Relaxed point defects in InAlCs2O4 (I-4)

Each is one defect in a periodic cell, named by the atoms that it adds and removes. Nearby atoms may have rearranged, and its site needn't be the most stable one. Unless it was free, the lattice is the bulk crystal's, which may come from another functional.

One In vacancy (Al8Cs16In7O32, net moment 1 μB), relaxed in r2SCAN:
63
Lattice="6.0368 6.0368 -8.3219 6.0368 -6.0368 -8.3219 -6.0368 -6.0368 -8.3219" pbc="T T T"
In 3.089 -3.067 -20.804
O 2.623 -4.79 -19.823
O 3.582 -7.546 -19.623
Al 3.163 -6.079 -18.738
Cs 6.134 -2.888 -18.521
O 4.623 -5.537 -17.907
O 1.9 -6.467 -17.575
In 0.135 -6.093 -16.688
Cs 3.069 -3.163 -16.612
O -0.09 -1.842 -15.705
O 6.606 -4.336 -15.574
O 5.587 -1.577 -15.568
O -0.265 -7.698 -15.444
O 0.506 -4.535 -15.412
O -0.324 -0.673 -15.116
Al 6.032 -2.981 -14.593
Cs 3.011 -0.173 -14.639
Cs 3.013 -6.139 -14.536
Al 0.041 -3.207 -14.404
Cs 8.928 -0.099 -14.372
Al 0.061 -8.94 -14.347
O 1.622 -9.546 -14.082
O 4.541 -3.515 -13.785
O -1.554 -3.372 -13.754
O -1.302 -9.671 -13.648
O 7.338 -2.538 -13.495
O 1.29 -2.69 -13.335
Cs 6.113 -5.901 -12.63
Cs -0.068 -5.847 -12.454
In 3.008 2.897 -12.496
In 3.107 -3.073 -12.407
In 8.966 -3.098 -12.403
Cs 0.125 0.078 -12.279
Cs 5.985 -0.194 -12.223
O 2.192 -7.406 -11.913
O -2.286 -7.521 -11.411
O -3.444 -4.838 -11.404
O 3.397 -1.318 -11.427
O 2.687 -4.637 -11.177
O 2.543 1.465 -11.12
Al 2.893 -6.323 -10.642
O 4.51 -6.847 -10.38
Al -2.742 -6.129 -10.38
Cs 0.129 -2.908 -10.406
Cs 6.224 3.128 -10.431
Al 3.058 -0.015 -10.301
O -1.205 -5.446 -9.778
O 4.515 0.412 -9.4
O 1.928 -6.476 -9.154
O 1.787 -0.571 -9.206
O -3.794 -6.564 -9.091
Cs 6.098 -5 -9.15
Cs -2.882 -3.089 -8.466
Cs 3.209 3.054 -8.36
In 0.127 -5.975 -8.328
Cs 3.034 -3.122 -8.348
In 0.06 0.007 -8.266
O 0.473 -4.321 -7.185
O -0.54 -1.576 -7.104
Cs 3.091 0.008 -6.345
Al 0.058 -2.959 -6.155
O 1.555 -2.446 -5.349
O -1.192 -3.408 -4.982
